Relaxed structures: C2/m CoGe(110) on P-62m CaAgAs(0001)

3 cells of CoGe(110) on 2 of CaAgAs(0001), with [1-12] along [2-1-10]; the film is strained by +4.5% and −2.2% in the plane and −0.3% along its normal. The learned potential PET-MAD placed the film on the substrate, for up to three pairs of terminations. DFT then relaxed up to 6 Å on each side of the interface, with the rest of the substrate held and the rest of the film rigid, and the same atoms of each slab alone.

The interface (36 Ag, 36 As, 36 Ca, 48 Co and 48 Ge atoms), relaxed in r2SCAN+rVV10:
204
Lattice="-3.5902 6.2184 0 -10.7706 -6.2184 0 0 0 53.76" pbc="T T F"
As -14.301 -0.1 6.653
Ca -11.475 0.135 7.064
Ca -1.375 2.375 7.073
Ca -5.15 3.79 7.063
As -7.163 -4.124 8.938
As -10.74 -2.059 8.857
As -3.618 -2.079 8.94
Ag -13.475 -1.53 8.929
As -3.619 2.053 8.857
Ag -9.848 -4.669 8.975
Ag -6.241 -1.631 9.038
Ag -1.806 -0.023 8.983
Ag -9.01 0.036 9.13
Ag -6.297 1.601 9.129
Ca -8.676 -2.614 11.038
As -7.157 -0.042 11.002
Ca -4.171 -0.016 11.04
Ca -11.415 0.011 11.082
As -0.014 0.021 11.081
Ca -8.669 2.573 11.079
Ca -1.507 2.605 11.051
Ca -5.076 3.668 11.081
Ag -9.875 -4.667 13.181
As -7.18 -4.146 13.181
As -10.771 -2.073 13.181
As -3.59 -2.073 13.181
Ag -6.284 -1.552 13.181
Ag -8.972 0 13.181
Ag -1.792 0 13.181
Ag -6.284 1.552 13.181
As -3.59 2.073 13.181
Ag -2.694 4.667 13.181
Ca -8.666 -2.573 15.313
Ca -11.389 0 15.313
As -7.18 0 15.313
Ca -4.209 0 15.313
As 0 0 15.313
Ca -8.666 2.573 15.313
Ca -1.486 2.573 15.313
Ca -5.076 3.645 15.313
Ag -9.875 -4.667 17.445
As -7.18 -4.146 17.445
As -10.771 -2.073 17.445
As -3.59 -2.073 17.445
Ag -6.284 -1.552 17.445
Ag -8.972 0 17.445
Ag -1.792 0 17.445
Ag -6.284 1.552 17.445
As -3.59 2.073 17.445
Ag -2.694 4.667 17.445
Ca -8.666 -2.573 19.577
Ca -11.389 0 19.577
As -7.18 0 19.577
Ca -4.209 0 19.577
As 0 0 19.577
Ca -8.666 2.573 19.577
Ca -1.486 2.573 19.577
Ca -5.076 3.645 19.577
Ag -9.875 -4.667 21.709
As -7.18 -4.146 21.709
As -10.771 -2.073 21.709
As -3.59 -2.073 21.709
Ag -6.284 -1.552 21.709
Ag -8.972 0 21.709
Ag -1.792 0 21.709
Ag -6.284 1.552 21.709
As -3.59 2.073 21.709
Ag -2.694 4.667 21.709
Ca -8.666 -2.573 23.841
Ca -11.389 0 23.841
As -7.18 0 23.841
Ca -4.209 0 23.841
As 0 0 23.841
Ca -8.666 2.573 23.841
Ca -1.486 2.573 23.841
Ca -5.076 3.645 23.841
Ag -9.875 -4.667 25.974
As -7.18 -4.146 25.974
As -10.771 -2.073 25.974
As -3.59 -2.073 25.974
Ag -6.284 -1.552 25.974
Ag -8.972 0 25.974
Ag -1.792 0 25.974
Ag -6.284 1.552 25.974
As -3.59 2.073 25.974
Ag -2.694 4.667 25.974
Ca -8.661 -2.54 28.068
Ca -11.385 -0.03 28.096
Ca -4.208 0.023 28.116
As -7.19 0.057 28.103
Ca -8.647 2.59 28.116
Ca -1.499 2.581 28.091
Ca -5.085 3.618 28.143
As -3.593 6.158 28.098
Ag -9.935 -4.67 29.981
Ag -6.274 -1.47 30.092
Ag -1.775 0.01 30.094
As -10.755 2.036 30.099
As -10.808 -2.076 30.163
As -3.564 2.116 30.152
Ag -2.664 4.615 30.232
As -3.589 -2.04 30.326
Ag -9.019 -0.03 30.256
Ag -6.247 1.629 30.304
Ca -8.753 -2.777 31.941
Ca -8.973 2.777 32.232
Ca -3.865 0.323 32.303
As -6.871 -0.32 32.535
Ge -0.877 0.327 33.827
Co -5.85 4.592 34.019
Co -10.727 -3.698 34.094
Co -8.323 0.479 34.146
Ge -6.839 2.442 34.2
Ge -9.457 -1.67 34.418
Co -6.972 -1.678 34.469
Co -5.726 0.425 34.501
Co -12.95 0.457 34.55
Co -8.198 -3.66 34.644
Co -3.367 4.597 34.56
Co -4.534 2.504 34.652
Ge -4.505 -1.507 35.037
Ge -10.575 0.632 34.962
Ge -2.159 2.633 34.964
Co -3.157 0.46 35.205
Co -9.142 2.603 35.226
Co -11.601 -1.567 35.277
Ge -9.922 -4.176 36.121
Ge -7.377 -0.053 36.123
Ge -5.092 4.222 36.096
Ge -13.37 -0.728 36.536
Ge -7.288 -2.826 36.578
Ge -4.913 1.261 36.566
Co -9.232 0.917 37.327
Co -11.681 -3.214 37.406
Ge -10.383 -1.183 37.389
Co -3.311 -1.115 37.39
Ge -2.011 0.904 37.378
Ge -7.964 2.954 37.381
Co -10.347 -5.26 38.097
Co -9.13 -3.183 38.06
Co -7.927 -1.124 38.105
Co -6.733 0.962 38.089
Co -5.552 3.033 38.056
Co -4.369 5.124 38.085
Co -12.601 -1.087 38.731
Ge -5.501 -1.038 38.738
Ge -11.495 1.04 38.716
Ge -3.123 3.124 38.704
Co -6.602 -3.193 38.76
Co -4.222 0.989 38.769
Ge -10.939 -3.539 39.574
Ge -2.562 -1.466 39.574
Ge -8.545 0.607 39.574
Ge -8.373 -2.265 40.077
Ge -5.98 1.88 40.077
Ge -3.587 6.026 40.077
Co -12.71 -2.658 40.896
Ge -5.439 -2.715 40.94
Ge -11.422 -0.642 40.94
Co -4.333 -0.585 40.896
Ge -3.045 1.431 40.94
Co -10.317 1.487 40.896
Co -11.378 -4.698 41.583
Co -10.185 -2.625 41.581
Co -8.984 -0.552 41.583
Co -1.808 -0.552 41.581
Co -7.792 1.521 41.581
Co -6.591 3.593 41.583
Ge -8.941 -4.613 42.192
Ge -6.548 -0.467 42.192
Ge -4.154 3.678 42.192
Co -7.661 -2.591 42.274
Co -13.645 -0.518 42.274
Co -5.268 1.554 42.274
Ge -11.921 -3.044 43.098
Ge -3.544 -0.971 43.098
Ge -9.528 1.102 43.098
Ge -9.436 -1.667 43.596
Ge -1.059 0.405 43.596
Ge -7.042 2.478 43.596
Co -7.718 -4.257 44.282
Co -5.324 -0.111 44.282
Co -2.931 4.034 44.282
Ge -6.423 -2.217 44.434
Ge -12.406 -0.145 44.434
Ge -4.029 1.928 44.434
Co -11.172 -2.129 45.123
Co -2.795 -0.056 45.123
Co -8.778 2.016 45.123
Co -4.028 -2.068 45.199
Co -10.012 0.004 45.199
Co -1.635 2.077 45.199
Ge -9.986 -4.157 45.606
Ge -7.592 -0.012 45.606
Ge -5.199 4.134 45.606
Co -8.61 -2.202 45.719
Co -0.233 -0.129 45.719
Co -6.216 1.944 45.719
Ge -7.089 -4.037 46.543
Ge -13.073 -1.964 46.543
Ge -4.695 0.108 46.543
Ge -10.263 -1.235 47.147
Ge -1.886 0.837 47.147
Ge -7.87 2.91 47.147

The slab of P-62m CaAgAs(0001) alone (36 Ag, 36 As and 36 Ca atoms), relaxed in r2SCAN+rVV10:
108
Lattice="-3.5902 6.2184 0 -10.7706 -6.2184 0 0 0 40.32" pbc="T T F"
As -14.301 -0.1 7.237
Ca -11.475 0.135 7.648
Ca -5.15 3.79 7.647
Ca -1.375 2.375 7.657
As -10.74 -2.059 9.44
As -3.619 2.053 9.441
As -7.163 -4.124 9.522
As -3.618 -2.079 9.524
Ag -13.475 -1.53 9.513
Ag -9.848 -4.669 9.559
Ag -6.241 -1.631 9.622
Ag -1.806 -0.023 9.567
Ag -9.01 0.036 9.714
Ag -6.297 1.601 9.713
Ca -8.676 -2.614 11.622
As -7.157 -0.042 11.585
Ca -4.171 -0.016 11.624
Ca -1.507 2.605 11.634
Ca -11.415 0.011 11.666
As -0.014 0.021 11.665
Ca -8.669 2.573 11.663
Ca -5.076 3.668 11.665
Ag -9.875 -4.667 13.765
As -7.18 -4.146 13.765
As -10.771 -2.073 13.765
As -3.59 -2.073 13.765
Ag -6.284 -1.552 13.765
Ag -8.972 0 13.765
Ag -1.792 0 13.765
Ag -6.284 1.552 13.765
As -3.59 2.073 13.765
Ag -2.694 4.667 13.765
Ca -8.666 -2.573 15.897
Ca -11.389 0 15.897
As -7.18 0 15.897
Ca -4.209 0 15.897
As 0 0 15.897
Ca -8.666 2.573 15.897
Ca -1.486 2.573 15.897
Ca -5.076 3.645 15.897
Ag -9.875 -4.667 18.029
As -7.18 -4.146 18.029
As -10.771 -2.073 18.029
As -3.59 -2.073 18.029
Ag -6.284 -1.552 18.029
Ag -8.972 0 18.029
Ag -1.792 0 18.029
Ag -6.284 1.552 18.029
As -3.59 2.073 18.029
Ag -2.694 4.667 18.029
Ca -8.666 -2.573 20.161
Ca -11.389 0 20.161
As -7.18 0 20.161
Ca -4.209 0 20.161
As 0 0 20.161
Ca -8.666 2.573 20.161
Ca -1.486 2.573 20.161
Ca -5.076 3.645 20.161
Ag -9.875 -4.667 22.293
As -7.18 -4.146 22.293
As -10.771 -2.073 22.293
As -3.59 -2.073 22.293
Ag -6.284 -1.552 22.293
Ag -8.972 0 22.293
Ag -1.792 0 22.293
Ag -6.284 1.552 22.293
As -3.59 2.073 22.293
Ag -2.694 4.667 22.293
Ca -8.666 -2.573 24.425
Ca -11.389 0 24.425
As -7.18 0 24.425
Ca -4.209 0 24.425
As 0 0 24.425
Ca -8.666 2.573 24.425
Ca -1.486 2.573 24.425
Ca -5.076 3.645 24.425
Ag -9.875 -4.667 26.558
As -7.18 -4.146 26.558
As -10.771 -2.073 26.558
As -3.59 -2.073 26.558
Ag -6.284 -1.552 26.558
Ag -8.972 0 26.558
Ag -1.792 0 26.558
Ag -6.284 1.552 26.558
As -3.59 2.073 26.558
Ag -2.694 4.667 26.558
Ca -8.655 -2.543 28.671
Ca -11.366 -0.022 28.715
As -7.194 0.022 28.653
Ca -4.241 0.006 28.671
Ca -8.675 2.589 28.705
Ca -1.481 2.565 28.673
Ca -5.069 3.615 28.713
As -3.57 6.184 28.722
Ag -9.878 -4.614 30.607
Ag -1.835 0.03 30.607
Ag -2.65 4.589 30.689
As -10.802 -2.088 30.798
Ag -6.294 -1.536 30.804
Ag -8.996 -0.026 30.774
Ag -6.252 1.56 30.768
As -3.562 2.093 30.797
As -10.789 2.057 30.882
As -7.157 4.154 30.882
Ca -8.742 -2.444 32.66
Ca -4.286 0.131 32.658
Ca -8.562 2.394 32.675
As -7.123 -0.102 33.038

The strained slab of C2/m CoGe(110) alone (48 Co and 48 Ge atoms), relaxed in r2SCAN+rVV10:
96
Lattice="-3.5902 6.2184 0 -10.7706 -6.2184 0 0 0 26.88" pbc="T T F"
Ge -9.252 -1.755 6.85
Ge -0.875 0.318 6.85
Ge -6.859 2.391 6.851
Co -10.639 -3.703 6.975
Co -8.247 0.443 6.978
Co -5.853 4.589 6.977
Co -8.114 -3.722 7.476
Co -6.941 -1.662 7.491
Co -12.925 0.41 7.493
Co -5.721 0.423 7.476
Co -4.548 2.483 7.49
Co -3.327 4.569 7.475
Ge -4.54 -1.563 7.783
Ge -10.524 0.509 7.786
Ge -2.148 2.582 7.774
Co -11.52 -1.648 8.073
Co -3.142 0.428 8.074
Co -9.126 2.5 8.075
Ge -9.849 -4.137 8.996
Ge -7.453 0.007 8.996
Ge -5.059 4.153 8.996
Ge -7.298 -2.863 9.439
Ge -13.28 -0.793 9.439
Ge -4.903 1.282 9.439
Ge -10.359 -1.169 10.226
Ge -1.981 0.904 10.223
Ge -7.966 2.977 10.226
Co -11.663 -3.188 10.275
Co -3.285 -1.116 10.273
Co -9.268 0.955 10.273
Co -10.329 -5.256 10.96
Co -9.136 -3.162 10.958
Co -7.934 -1.11 10.962
Co -6.743 0.985 10.958
Co -5.542 3.035 10.961
Co -4.349 5.13 10.958
Co -6.615 -3.156 11.64
Co -12.599 -1.082 11.641
Ge -5.505 -1.025 11.597
Ge -11.488 1.048 11.597
Co -4.222 0.99 11.64
Ge -3.111 3.12 11.597
Ge -10.938 -3.529 12.454
Ge -2.561 -1.456 12.454
Ge -8.545 0.617 12.454
Ge -8.373 -2.256 12.958
Ge -5.98 1.89 12.958
Ge -3.586 6.035 12.958
Ge -5.438 -2.705 13.82
Co -12.71 -2.649 13.776
Ge -11.421 -0.633 13.82
Co -4.332 -0.576 13.776
Ge -3.044 1.44 13.82
Co -10.316 1.497 13.776
Co -11.377 -4.688 14.464
Co -10.185 -2.615 14.461
Co -8.984 -0.543 14.464
Co -1.808 -0.543 14.461
Co -7.791 1.53 14.461
Co -6.59 3.603 14.464
Ge -8.941 -4.603 15.072
Ge -6.547 -0.458 15.072
Ge -4.154 3.688 15.072
Co -7.661 -2.582 15.154
Co -13.645 -0.509 15.154
Co -5.267 1.564 15.154
Ge -11.921 -3.034 15.978
Ge -3.544 -0.962 15.978
Ge -9.527 1.111 15.978
Ge -9.435 -1.658 16.477
Ge -1.058 0.415 16.477
Ge -7.042 2.488 16.477
Co -7.717 -4.247 17.162
Co -5.323 -0.102 17.162
Co -2.93 4.044 17.162
Ge -6.422 -2.208 17.315
Ge -12.406 -0.135 17.315
Ge -4.029 1.938 17.315
Co -11.171 -2.12 18.004
Co -2.794 -0.047 18.004
Co -8.778 2.026 18.004
Co -4.028 -2.059 18.079
Co -10.011 0.014 18.079
Co -1.634 2.087 18.079
Ge -9.985 -4.148 18.487
Ge -7.592 -0.002 18.487
Ge -5.198 4.143 18.487
Co -8.609 -2.192 18.599
Co -0.232 -0.119 18.599
Co -6.216 1.953 18.599
Ge -7.088 -4.027 19.424
Ge -13.072 -1.955 19.424
Ge -4.695 0.118 19.424
Ge -10.263 -1.226 20.027
Ge -1.885 0.847 20.027
Ge -7.869 2.92 20.027

The interface (36 Ag, 36 As, 36 Ca, 48 Co and 48 Ge atoms), relaxed in r2SCAN+rVV10:
204
Lattice="-3.5902 6.2184 0 -10.7706 -6.2184 0 0 0 53.76" pbc="T T F"
As -14.301 -0.1 6.895
Ca -11.475 0.135 7.305
Ca -1.375 2.375 7.315
Ca -5.15 3.79 7.304
As -10.74 -2.059 9.098
As -3.619 2.053 9.098
Ag -9.848 -4.669 9.217
As -7.163 -4.124 9.18
As -3.618 -2.079 9.182
Ag -13.475 -1.53 9.171
Ag -1.806 -0.023 9.225
Ag -6.241 -1.631 9.279
Ag -9.01 0.036 9.372
Ag -6.297 1.601 9.371
As -7.157 -0.042 11.243
Ca -8.676 -2.614 11.279
Ca -11.415 0.011 11.324
Ca -4.171 -0.016 11.282
As -0.014 0.021 11.322
Ca -8.669 2.573 11.32
Ca -1.507 2.605 11.292
Ca -5.076 3.668 11.322
Ag -9.875 -4.667 13.423
As -7.18 -4.146 13.423
As -10.771 -2.073 13.423
As -3.59 -2.073 13.423
Ag -6.284 -1.552 13.423
Ag -8.972 0 13.423
Ag -1.792 0 13.423
Ag -6.284 1.552 13.423
As -3.59 2.073 13.423
Ag -2.694 4.667 13.423
Ca -8.666 -2.573 15.555
Ca -11.389 0 15.555
As -7.18 0 15.555
Ca -4.209 0 15.555
As 0 0 15.555
Ca -8.666 2.573 15.555
Ca -1.486 2.573 15.555
Ca -5.076 3.645 15.555
Ag -9.875 -4.667 17.687
As -7.18 -4.146 17.687
As -10.771 -2.073 17.687
As -3.59 -2.073 17.687
Ag -6.284 -1.552 17.687
Ag -8.972 0 17.687
Ag -1.792 0 17.687
Ag -6.284 1.552 17.687
As -3.59 2.073 17.687
Ag -2.694 4.667 17.687
Ca -8.666 -2.573 19.819
Ca -11.389 0 19.819
As -7.18 0 19.819
Ca -4.209 0 19.819
As 0 0 19.819
Ca -8.666 2.573 19.819
Ca -1.486 2.573 19.819
Ca -5.076 3.645 19.819
Ag -9.875 -4.667 21.951
As -7.18 -4.146 21.951
As -10.771 -2.073 21.951
As -3.59 -2.073 21.951
Ag -6.284 -1.552 21.951
Ag -8.972 0 21.951
Ag -1.792 0 21.951
Ag -6.284 1.552 21.951
As -3.59 2.073 21.951
Ag -2.694 4.667 21.951
Ca -8.666 -2.573 24.083
Ca -11.389 0 24.083
As -7.18 0 24.083
Ca -4.209 0 24.083
As 0 0 24.083
Ca -8.666 2.573 24.083
Ca -1.486 2.573 24.083
Ca -5.076 3.645 24.083
Ag -9.875 -4.667 26.215
As -7.18 -4.146 26.215
As -10.771 -2.073 26.215
As -3.59 -2.073 26.215
Ag -6.284 -1.552 26.215
Ag -8.972 0 26.215
Ag -1.792 0 26.215
Ag -6.284 1.552 26.215
As -3.59 2.073 26.215
Ag -2.694 4.667 26.215
As -14.274 0.028 28.299
Ca -4.239 0.007 28.298
Ca -4.99 3.689 28.313
Ca -12.251 -3.603 28.353
Ca -8.71 -2.67 28.411
Ca -11.37 -0.056 28.4
As -7.265 -0.016 28.425
Ca -8.684 2.543 28.36
Ag -1.774 0.049 30.112
Ag -6.289 -1.555 30.34
Ag -6.122 1.597 30.291
As -7.106 4.16 30.334
As -10.785 -2.19 30.445
As -3.522 2.144 30.397
As -10.813 2.006 30.497
Ag -9.968 -5.035 30.653
Ag -9.129 -0.114 30.663
Ag -13.066 -2.031 31.76
Ca -3.671 0.082 32.345
Ca -8.518 2.618 32.302
Ca -9.138 -3.02 32.651
As -6.666 -1.336 33.005
Ge -10.672 -5.738 33.33
Ge -8.774 -0.114 33.332
Ge -5.702 3.231 33.822
Ge -2.593 3.149 34.184
Co -12.623 -0.869 34.4
Co -6.656 -3.021 34.599
Ge -11.21 1.09 34.567
Co -4.202 1.515 34.678
Ge -5.139 -0.719 34.811
Co -1.528 1.182 34.875
Co -2.754 -0.819 35.017
Co -11.18 -2.917 35.099
Co -10.055 -0.874 35.063
Co -8.805 1.294 35.112
Co -7.701 3.384 35.08
Co -9.854 -4.936 35.636
Co -7.449 -0.787 35.576
Ge -8.806 -2.79 35.74
Ge -3.948 5.408 35.652
Ge -6.467 1.411 35.79
Co -5.176 3.454 36.072
Ge -11.831 -1.242 36.564
Ge -3.263 0.866 36.609
Ge -5.785 -3.298 36.67
Ge -11.606 -4.139 37.024
Ge -9.196 0.025 37.04
Ge -3.377 -1.88 37.076
Ge -8.658 -4.515 37.915
Co -7.587 -2.35 37.86
Co -13.552 -0.28 37.874
Co -5.176 1.718 37.875
Ge -6.284 -0.371 37.981
Ge -3.855 3.778 38.012
Co -12.215 -2.364 38.575
Co -5.058 -2.349 38.624
Co -11.013 -0.298 38.561
Co -3.838 -0.264 38.616
Co -9.83 1.775 38.602
Co -2.622 1.794 38.596
Ge -9.773 -2.264 39.219
Ge -1.396 -0.191 39.219
Ge -7.379 1.881 39.219
Co -10.878 -4.397 39.265
Co -8.485 -0.252 39.265
Co -6.091 3.894 39.265
Ge -6.838 -2.716 40.084
Ge -12.822 -0.643 40.084
Ge -4.445 1.43 40.084
Ge -4.273 -1.443 40.588
Ge -10.257 0.63 40.588
Ge -1.88 2.703 40.588
Ge -9.715 -3.965 41.45
Co -8.61 -1.836 41.406
Ge -7.322 0.18 41.45
Co -0.233 0.237 41.406
Co -6.216 2.31 41.406
Ge -4.928 4.326 41.45
Co -7.254 -3.878 42.063
Co -13.238 -1.805 42.063
Co -6.074 -1.787 42.071
Co -12.058 0.286 42.071
Co -4.861 0.268 42.063
Co -3.681 2.359 42.071
Ge -10.827 -1.718 42.659
Ge -2.45 0.355 42.659
Ge -8.434 2.427 42.659
Co -11.922 -3.833 42.753
Co -3.545 -1.76 42.753
Co -9.528 0.313 42.753
Ge -7.749 -2.252 43.641
Ge -13.732 -0.179 43.641
Ge -5.355 1.894 43.641
Ge -5.311 -0.859 44.084
Ge -11.295 1.213 44.084
Ge -2.917 3.286 44.084
Co -9.574 -1.346 44.647
Co -1.197 0.727 44.647
Co -7.18 2.8 44.647
Ge -10.685 -3.436 44.96
Ge -8.292 0.71 44.96
Ge -5.898 4.855 44.96
Co -9.432 -5.426 45.644
Co -7.039 -1.281 45.644
Co -4.646 2.865 45.644
Co -8.32 -3.331 45.663
Co -5.927 0.815 45.663
Co -3.533 4.96 45.663
Co -4.499 -1.391 46.142
Co -10.483 0.682 46.142
Co -2.106 2.755 46.142
Ge -5.999 -3.309 46.266
Ge -11.983 -1.236 46.266
Ge -3.606 0.837 46.266
Ge -9.032 -1.181 46.885
Ge -0.655 0.891 46.885
Ge -6.638 2.964 46.885

The strained slab of C2/m CoGe(110) alone (48 Co and 48 Ge atoms), relaxed in r2SCAN+rVV10:
96
Lattice="-3.5902 6.2184 0 -10.7706 -6.2184 0 0 0 26.88" pbc="T T F"
Ge -10.421 -5.111 6.876
Ge -8.029 -0.967 6.881
Ge -5.63 3.185 6.881
Ge -5.068 -0.896 7.467
Ge -11.059 1.178 7.475
Ge -2.673 3.247 7.467
Co -6.595 -2.788 7.63
Co -12.58 -0.721 7.63
Co -4.202 1.356 7.63
Co -11.144 -2.919 8.105
Co -10.031 -0.834 8.131
Co -2.767 -0.847 8.104
Co -8.754 1.228 8.105
Co -1.651 1.236 8.13
Co -7.637 3.31 8.129
Ge -8.788 -2.836 8.778
Ge -6.395 1.308 8.773
Ge -4 5.451 8.773
Co -9.917 -4.913 9.135
Co -7.527 -0.767 9.14
Co -5.134 3.376 9.142
Ge -5.778 -3.313 9.683
Ge -11.762 -1.244 9.684
Ge -3.385 0.831 9.683
Ge -11.73 -4.003 10.135
Ge -3.357 -1.927 10.134
Ge -9.339 0.146 10.136
Co -7.557 -2.425 11.007
Co -13.539 -0.353 11.007
Co -5.162 1.72 11.008
Ge -8.644 -4.529 11.122
Ge -6.25 -0.383 11.123
Ge -3.856 3.763 11.123
Co -12.206 -2.369 11.707
Co -5.036 -2.381 11.701
Co -11.02 -0.309 11.701
Co -3.83 -0.296 11.707
Co -9.813 1.778 11.707
Co -2.642 1.764 11.7
Ge -9.762 -2.283 12.325
Ge -1.385 -0.21 12.325
Ge -7.368 1.863 12.325
Co -10.867 -4.416 12.37
Co -8.473 -0.271 12.37
Co -6.08 3.875 12.37
Ge -6.827 -2.735 13.189
Ge -12.811 -0.662 13.189
Ge -4.434 1.411 13.189
Ge -4.262 -1.462 13.693
Ge -10.246 0.611 13.693
Ge -1.869 2.684 13.693
Co -8.599 -1.854 14.511
Co -0.221 0.218 14.511
Co -6.205 2.291 14.511
Ge -9.704 -3.984 14.555
Ge -7.311 0.162 14.555
Ge -4.917 4.307 14.555
Co -7.243 -3.897 15.168
Co -13.227 -1.824 15.168
Co -6.063 -1.805 15.177
Co -4.85 0.249 15.168
Co -12.047 0.267 15.177
Co -3.67 2.34 15.177
Ge -10.816 -1.737 15.765
Ge -2.439 0.336 15.765
Ge -8.422 2.409 15.765
Co -11.911 -3.851 15.859
Co -3.533 -1.778 15.859
Co -9.517 0.294 15.859
Ge -7.738 -2.27 16.746
Ge -13.721 -0.198 16.746
Ge -5.344 1.875 16.746
Ge -5.3 -0.878 17.19
Ge -11.284 1.195 17.19
Ge -2.906 3.268 17.19
Co -9.562 -1.364 17.753
Co -1.185 0.708 17.753
Co -7.169 2.781 17.753
Ge -10.674 -3.455 18.065
Ge -8.281 0.691 18.065
Ge -5.887 4.836 18.065
Co -7.028 -1.3 18.749
Co -13.011 0.773 18.749
Co -4.634 2.846 18.749
Co -8.309 -3.35 18.768
Co -5.916 0.796 18.768
Co -3.522 4.941 18.768
Co -4.488 -1.41 19.247
Co -10.472 0.663 19.247
Co -2.094 2.736 19.247
Ge -5.988 -3.327 19.372
Ge -11.972 -1.254 19.372
Ge -3.595 0.818 19.372
Ge -9.021 -1.2 19.99
Ge -0.644 0.873 19.99
Ge -6.627 2.946 19.99
